Relaxed structures from a DFT study of Au on Si's site next to interstitial C in Si (Fd-3m)

They can include metastable forms, forms that only their symmetry keeps from distorting, and reference structures, such as a clean host or a free molecule. Many lattices were held, and may come from another functional. Learned potentials proposed many of the starting structures, and made any amorphous part.

A supercell with the defect (1 Au, 1 C and 215 Si atoms, charge -2, net moment 1 μB), relaxed in r2SCAN:
217
Lattice="16.3327 0 0 0 0 16.3327 0 -16.3327 0" pbc="T T T"
Si 0.677 -15.659 0.687
Si 6.141 -15.659 0.689
Si 11.563 -15.653 0.67
Si 3.408 -12.929 0.685
Si 8.885 -12.924 0.698
Si 14.288 -12.93 0.677
Si 0.682 -10.203 0.674
Si 6.135 -10.172 0.702
Si 11.571 -10.206 0.675
Si 3.408 -7.48 0.668
Si 8.845 -7.481 0.683
Si 14.291 -7.487 0.674
Si 0.674 -4.799 0.695
Si 6.126 -4.765 0.673
Si 11.563 -4.762 0.684
Si 3.408 -2.058 0.69
Si 14.261 -2.052 0.7
Si 8.85 -2.042 0.673
Si 4.775 -14.291 2.037
Si 10.225 -14.292 2.046
Si 15.644 -14.291 2.035
Si 2.043 -11.561 2.032
Si 7.505 -11.556 2.034
Si 12.926 -11.568 2.039
Si 4.771 -8.805 2.042
Si 10.209 -8.845 2.04
Si 15.653 -8.843 2.037
Si 2.044 -6.143 2.04
Si 7.483 -6.118 2.046
Si 12.928 -6.126 2.04
Si 4.77 -3.414 2.047
Si 10.2 -3.401 2.047
Si 15.641 -3.423 2.036
Si 2.042 -0.69 2.039
Si 7.497 -0.687 2.047
Si 12.891 -0.69 2.037
Si 3.405 -15.653 3.39
Si 8.863 -15.654 3.4
Si 14.248 -15.651 3.366
Si 0.674 -12.922 3.387
Si 6.142 -12.92 3.383
Si 11.56 -12.925 3.404
Si 3.406 -10.172 3.367
Si 8.848 -10.198 3.414
Si 14.285 -10.201 3.394
Si 0.677 -7.48 3.401
Si 6.12 -7.46 3.427
Si 11.564 -7.483 3.405
Si 3.402 -4.784 3.396
Si 8.836 -4.756 3.413
Si 14.281 -4.768 3.414
Si 0.669 -2.059 3.383
Si 6.131 -2.049 3.404
Si 11.547 -2.04 3.422
Si 2.037 -14.285 4.734
Si 7.504 -14.286 4.742
Si 12.904 -14.294 4.749
Si 15.646 -11.56 4.748
Si 4.781 -11.519 4.697
Si 2.048 -8.826 4.744
Si 2.036 -3.426 4.737
Si 4.767 -0.681 4.748
Si 15.594 -0.698 4.691
Si 10.205 -11.565 4.775
Si 7.484 -8.834 4.775
Si 12.926 -8.845 4.765
Si 4.762 -6.104 4.797
Si 10.201 -6.12 4.767
Si 15.648 -6.126 4.773
Si 7.479 -3.399 4.787
Si 12.916 -3.406 4.775
Si 10.191 -0.684 4.792
Si 0.605 -15.669 6.012
Si 3.42 -12.864 6.022
Si 6.155 -15.655 6.088
Si 11.565 -15.653 6.141
Si 8.844 -12.933 6.134
Si 14.253 -12.921 6.083
Si 0.673 -10.172 6.085
Si 6.125 -10.208 6.126
Si 11.567 -10.202 6.135
Si 3.4 -7.488 6.14
Si 8.838 -7.47 6.139
Si 14.283 -7.488 6.134
Si 0.68 -4.766 6.13
Si 11.549 -4.759 6.139
Si 3.406 -2.077 6.077
Si 14.286 -2.045 6.125
Si 6.102 -4.726 6.169
Si 8.811 -2.022 6.163
Si 4.804 -14.211 7.333
Si 1.951 -0.731 7.308
Si 15.604 -14.305 7.389
Si 2.056 -11.524 7.394
Si 10.195 -14.299 7.504
Si 7.472 -11.581 7.5
Si 12.932 -11.571 7.487
Si 4.762 -8.859 7.5
Si 10.201 -8.84 7.491
Si 15.655 -8.85 7.486
Si 2.045 -6.119 7.499
Si 7.474 -6.104 7.5
Si 12.921 -6.121 7.489
Si 10.185 -3.393 7.499
Si 15.66 -3.394 7.495
Si 4.769 -3.33 7.541
Si 7.416 -0.69 7.539
Si 12.938 -0.682 7.499
Si 3.194 -15.468 8.4
Si 0.766 -13.022 8.646
Si 14.321 -15.649 8.845
Si 8.845 -10.212 8.849
Si 14.292 -4.767 8.847
Si 0.716 -2.04 8.843
Si 8.813 -15.648 8.862
Si 6.117 -12.967 8.854
Si 11.573 -12.935 8.851
Si 14.347 -10.265 8.853
Si 3.398 -10.24 8.851
Si 0.681 -7.492 8.853
Si 6.12 -7.483 8.856
Si 11.567 -7.486 8.855
Si 3.395 -4.738 8.855
Si 8.784 -4.703 8.874
Si 11.562 -2.039 8.855
Si 5.89 -1.806 8.974
C 1.998 -14.253 9.124
Si 12.947 -14.3 10.204
Si 15.766 -11.683 10.163
Si 4.752 -11.619 10.223
Si 10.222 -11.56 10.212
Si 2.05 -8.861 10.206
Si 7.483 -8.852 10.213
Si 12.958 -8.872 10.196
Si 4.761 -6.109 10.208
Si 10.185 -6.099 10.202
Si 15.642 -6.138 10.214
Si 12.936 -3.399 10.21
Si 7.369 -3.284 10.181
Si 10.192 -0.677 10.211
Si 15.708 -0.668 10.213
Au 4.356 -0.257 10.2
Si 7.476 -14.297 10.26
Si 2.048 -3.397 10.25
Si 2.606 -14.837 10.735
Si 11.573 -15.656 11.564
Si 6.094 -15.629 11.594
Si 14.341 -12.961 11.555
Si 8.862 -12.92 11.561
Si 0.712 -10.259 11.555
Si 6.121 -10.232 11.566
Si 11.592 -10.212 11.561
Si 3.407 -7.488 11.564
Si 8.847 -7.483 11.568
Si 14.295 -7.508 11.564
Si 0.671 -4.774 11.558
Si 11.567 -4.762 11.568
Si 6.112 -4.73 11.569
Si 3.392 -2.012 11.576
Si 8.813 -2.028 11.572
Si 14.318 -2.035 11.559
Si 0.716 -15.787 11.738
Si 3.542 -12.956 11.755
Si 10.213 -14.29 12.925
Si 7.5 -11.573 12.94
Si 12.964 -11.586 12.907
Si 4.769 -8.853 12.923
Si 15.673 -8.878 12.908
Si 10.223 -8.846 12.92
Si 2.044 -6.123 12.923
Si 7.481 -6.109 12.914
Si 12.931 -6.136 12.922
Si 4.726 -3.384 12.919
Si 10.195 -3.394 12.916
Si 15.658 -3.412 12.937
Si 12.942 -0.684 12.921
Si 7.471 -0.64 12.924
Si 15.681 -14.315 12.953
Si 2.064 -11.592 12.958
Si 4.916 -14.277 13.087
Si 2.039 -0.828 13.07
Si 3.423 -15.673 14.308
Si 8.853 -15.655 14.29
Si 14.297 -15.666 14.302
Si 0.692 -12.943 14.314
Si 11.588 -12.935 14.276
Si 3.415 -10.209 14.302
Si 8.859 -10.202 14.283
Si 14.301 -10.217 14.281
Si 0.688 -7.5 14.273
Si 6.128 -7.481 14.279
Si 11.57 -7.486 14.291
Si 3.408 -4.766 14.289
Si 8.845 -4.761 14.287
Si 14.287 -4.772 14.284
Si 6.123 -2.038 14.273
Si 11.569 -2.043 14.279
Si 6.196 -12.887 14.408
Si 0.647 -2.106 14.392
Si 12.934 -14.296 15.649
Si 10.225 -11.57 15.638
Si 12.937 -8.851 15.644
Si 2.05 -8.846 15.648
Si 7.494 -8.838 15.643
Si 4.764 -6.125 15.643
Si 15.655 -6.139 15.637
Si 7.48 -3.395 15.641
Si 12.923 -3.409 15.645
Si 10.212 -0.679 15.643
Si 2.059 -14.31 15.661
Si 7.539 -14.293 15.698
Si 15.656 -11.571 15.653
Si 4.778 -11.536 15.695
Si 10.206 -6.121 15.651
Si 2.043 -3.451 15.694
Si 4.778 -0.695 15.668
Si 15.628 -0.699 15.69

A supercell with the defect (1 Au, 1 C and 63 Si atoms, charge -2, net moment 1 μB), relaxed in r2SCAN:
65
Lattice="10.8884 0 0 0 0 10.8885 0 -10.8885 0" pbc="T T T"
Si 0.696 -10.246 0.643
Si 6.134 -10.206 0.671
Si 3.408 -7.46 0.66
Si 8.853 -7.487 0.661
Si 6.092 -4.724 0.698
Si 8.898 -2.054 0.654
Si 0.718 -4.886 0.822
Si 3.538 -2.048 0.862
Si 10.221 -8.874 2.012
Si 4.746 -8.829 1.997
Si 7.473 -6.103 1.993
Si 10.24 -3.412 2.042
Si 2.054 -0.686 2.045
Si 7.522 -0.687 2.018
Si 2.048 -6.268 2.146
Si 4.909 -3.372 2.194
Si 3.419 -10.192 3.363
Si 8.849 -10.204 3.395
Si 6.132 -7.491 3.371
Si 3.421 -4.786 3.408
Si 8.829 -4.777 3.358
Si 0.691 -2.042 3.41
Si 0.639 -7.545 3.455
Si 6.195 -1.974 3.496
Si 2.048 -8.892 4.745
Si 10.125 -6.16 4.725
Si 7.479 -8.842 4.766
Si 4.785 -6.142 4.762
Si 2.055 -3.413 4.752
Si 7.52 -3.408 4.765
Si 10.204 -0.679 4.764
Si 4.777 -0.593 4.761
Si 0.586 -4.78 6.022
Si 3.434 -1.99 6.049
Si 0.669 -10.194 6.12
Si 3.411 -7.542 6.085
Si 6.163 -4.783 6.115
Si 8.821 -2.034 6.125
Si 6.109 -10.153 6.183
Si 8.805 -7.479 6.16
Si 1.941 -6.192 7.287
Si 10.154 -3.426 7.425
Si 4.809 -3.343 7.366
Si 2.067 -0.648 7.421
Si 10.199 -8.841 7.494
Si 7.465 -0.678 7.502
Si 4.771 -8.782 7.568
Si 7.432 -6.154 7.557
Si 3.176 -4.608 8.393
Si 0.75 -2.136 8.665
Si 0.712 -7.494 8.84
Si 3.395 -10.22 8.862
Si 8.843 -10.217 8.864
Si 8.838 -4.765 8.865
Si 6.122 -2.077 8.866
Si 5.916 -7.272 8.995
C 1.988 -3.378 9.117
Si 2.061 -8.85 10.24
Si 7.42 -8.773 10.175
Si 10.254 -6.117 10.206
Au 4.366 -5.695 10.202
Si 10.288 -0.758 10.169
Si 4.763 -0.711 10.223
Si 7.49 -3.415 10.254
Si 2.63 -3.929 10.727

A supercell with the defect (1 Au, 1 C and 63 Si atoms, charge -2, net moment 1 μB), relaxed in HSE06:
65
Lattice="10.8884 0 0 0 0 10.8885 0 -10.8885 0" pbc="T T T"
Si 0.695 -10.248 0.644
Si 6.135 -10.205 0.671
Si 3.408 -7.461 0.66
Si 8.852 -7.485 0.662
Si 6.092 -4.725 0.698
Si 8.899 -2.054 0.656
Si 0.721 -4.888 0.822
Si 3.545 -2.048 0.864
Si 10.221 -8.873 2.011
Si 4.746 -8.829 1.997
Si 7.473 -6.101 1.994
Si 10.241 -3.414 2.042
Si 2.054 -0.688 2.045
Si 7.522 -0.687 2.019
Si 2.048 -6.27 2.145
Si 4.915 -3.372 2.194
Si 3.418 -10.192 3.363
Si 8.849 -10.205 3.395
Si 6.132 -7.491 3.372
Si 3.421 -4.786 3.403
Si 8.828 -4.775 3.359
Si 0.692 -2.045 3.411
Si 0.638 -7.545 3.455
Si 6.196 -1.974 3.499
Si 2.047 -8.892 4.745
Si 10.124 -6.159 4.724
Si 7.48 -8.842 4.766
Si 4.784 -6.141 4.76
Si 2.057 -3.415 4.752
Si 7.521 -3.408 4.768
Si 10.205 -0.68 4.763
Si 4.778 -0.593 4.76
Si 0.587 -4.782 6.022
Si 3.433 -1.99 6.048
Si 0.669 -10.196 6.12
Si 3.411 -7.542 6.084
Si 6.162 -4.783 6.116
Si 8.822 -2.033 6.126
Si 6.109 -10.155 6.181
Si 8.805 -7.479 6.16
Si 1.939 -6.194 7.287
Si 10.155 -3.427 7.425
Si 4.807 -3.343 7.366
Si 2.067 -0.649 7.421
Si 10.198 -8.842 7.494
Si 7.464 -0.679 7.502
Si 4.773 -8.782 7.566
Si 7.431 -6.156 7.557
Si 3.169 -4.605 8.39
Si 0.747 -2.133 8.666
Si 0.711 -7.496 8.841
Si 3.396 -10.219 8.861
Si 8.84 -10.215 8.864
Si 8.837 -4.767 8.865
Si 6.121 -2.079 8.866
Si 5.911 -7.27 8.995
C 1.988 -3.372 9.123
Si 2.061 -8.852 10.24
Si 7.417 -8.769 10.174
Si 10.254 -6.117 10.206
Au 4.365 -5.689 10.2
Si 10.286 -0.756 10.167
Si 4.765 -0.709 10.222
Si 7.491 -3.414 10.255
Si 2.635 -3.93 10.73

A supercell with the defect (1 Au, 1 C and 63 Si atoms, charge -2, net moment 1 μB), relaxed in PBEsol:
65
Lattice="10.8884 0 0 0 0 10.8885 0 -10.8885 0" pbc="T T T"
Si 0.694 -10.242 0.644
Si 3.426 -7.455 0.644
Si 6.137 -10.21 0.669
Si 8.858 -7.489 0.657
Si 6.08 -4.724 0.692
Si 8.905 -2.058 0.656
Si 0.721 -4.885 0.817
Si 3.541 -2.036 0.873
Si 10.224 -8.87 2.015
Si 4.75 -8.83 1.993
Si 7.466 -6.11 1.98
Si 10.249 -3.411 2.045
Si 2.046 -0.684 2.048
Si 7.524 -0.693 2.015
Si 2.056 -6.274 2.136
Si 4.913 -3.366 2.202
Si 8.82 -4.776 3.342
Si 3.417 -10.191 3.356
Si 8.848 -10.206 3.392
Si 6.133 -7.495 3.373
Si 3.418 -4.786 3.397
Si 0.693 -2.043 3.421
Si 0.638 -7.538 3.46
Si 6.199 -1.965 3.51
Si 2.052 -8.894 4.743
Si 10.11 -6.157 4.721
Si 7.48 -8.847 4.768
Si 4.785 -6.14 4.756
Si 2.061 -3.419 4.756
Si 7.522 -3.411 4.766
Si 10.2 -0.678 4.766
Si 4.769 -0.584 4.767
Si 0.573 -4.772 6.018
Si 0.666 -10.193 6.119
Si 3.418 -7.546 6.082
Si 6.167 -4.792 6.116
Si 3.438 -1.998 6.053
Si 8.819 -2.034 6.128
Si 6.106 -10.147 6.193
Si 8.806 -7.484 6.163
Si 1.927 -6.205 7.268
Si 10.154 -3.42 7.434
Si 4.817 -3.35 7.374
Si 2.069 -0.652 7.416
Si 10.202 -8.842 7.498
Si 7.458 -0.683 7.504
Si 4.774 -8.771 7.583
Si 7.43 -6.166 7.561
Si 3.153 -4.607 8.375
Si 0.751 -2.132 8.675
Si 0.717 -7.496 8.843
Si 3.395 -10.224 8.857
Si 8.839 -10.218 8.861
Si 8.835 -4.769 8.862
Si 6.121 -2.082 8.876
Si 5.909 -7.258 9.017
C 1.991 -3.373 9.12
Si 2.068 -8.854 10.24
Si 7.419 -8.771 10.173
Si 10.256 -6.115 10.203
Au 4.361 -5.683 10.188
Si 10.286 -0.753 10.167
Si 4.761 -0.709 10.224
Si 7.493 -3.419 10.258
Si 2.649 -3.927 10.73

A supercell with the defect (1 Au, 1 C and 63 Si atoms, charge -2, net moment 1 μB), relaxed in RPBE:
65
Lattice="10.8884 0 0 0 0 10.8885 0 -10.8885 0" pbc="T T T"
Si 0.694 -10.244 0.643
Si 6.139 -10.208 0.669
Si 3.417 -7.466 0.654
Si 8.857 -7.488 0.657
Si 6.094 -4.721 0.701
Si 8.904 -2.054 0.655
Si 0.718 -4.886 0.819
Si 3.543 -2.035 0.873
Si 10.223 -8.872 2.013
Si 4.751 -8.833 1.996
Si 7.473 -6.11 1.988
Si 10.245 -3.411 2.044
Si 2.047 -0.683 2.048
Si 7.523 -0.691 2.016
Si 2.054 -6.273 2.139
Si 4.912 -3.37 2.2
Si 8.826 -4.776 3.349
Si 3.418 -10.191 3.359
Si 8.849 -10.205 3.393
Si 6.134 -7.494 3.372
Si 3.42 -4.787 3.4
Si 0.693 -2.045 3.417
Si 0.638 -7.541 3.457
Si 6.197 -1.968 3.504
Si 2.051 -8.892 4.743
Si 10.116 -6.159 4.723
Si 7.481 -8.846 4.768
Si 4.786 -6.141 4.758
Si 2.059 -3.419 4.755
Si 7.52 -3.411 4.764
Si 10.202 -0.679 4.765
Si 4.771 -0.589 4.764
Si 0.578 -4.777 6.02
Si 0.668 -10.192 6.117
Si 3.418 -7.545 6.083
Si 6.166 -4.79 6.116
Si 3.436 -1.996 6.052
Si 8.818 -2.033 6.124
Si 6.107 -10.152 6.187
Si 8.807 -7.482 6.161
Si 1.932 -6.203 7.275
Si 10.149 -3.423 7.428
Si 4.815 -3.349 7.373
Si 2.067 -0.649 7.417
Si 10.2 -8.843 7.496
Si 7.46 -0.681 7.504
Si 4.775 -8.779 7.576
Si 7.432 -6.163 7.559
Si 3.149 -4.598 8.378
Si 0.735 -2.122 8.669
Si 0.715 -7.496 8.842
Si 3.396 -10.223 8.859
Si 8.84 -10.217 8.862
Si 8.836 -4.768 8.863
Si 6.122 -2.081 8.873
Si 5.92 -7.273 9.005
C 1.978 -3.363 9.122
Si 2.065 -8.855 10.239
Si 7.423 -8.774 10.172
Si 10.255 -6.116 10.203
Au 4.367 -5.688 10.19
Si 10.283 -0.75 10.167
Si 4.762 -0.709 10.223
Si 7.494 -3.416 10.257
Si 2.637 -3.919 10.734
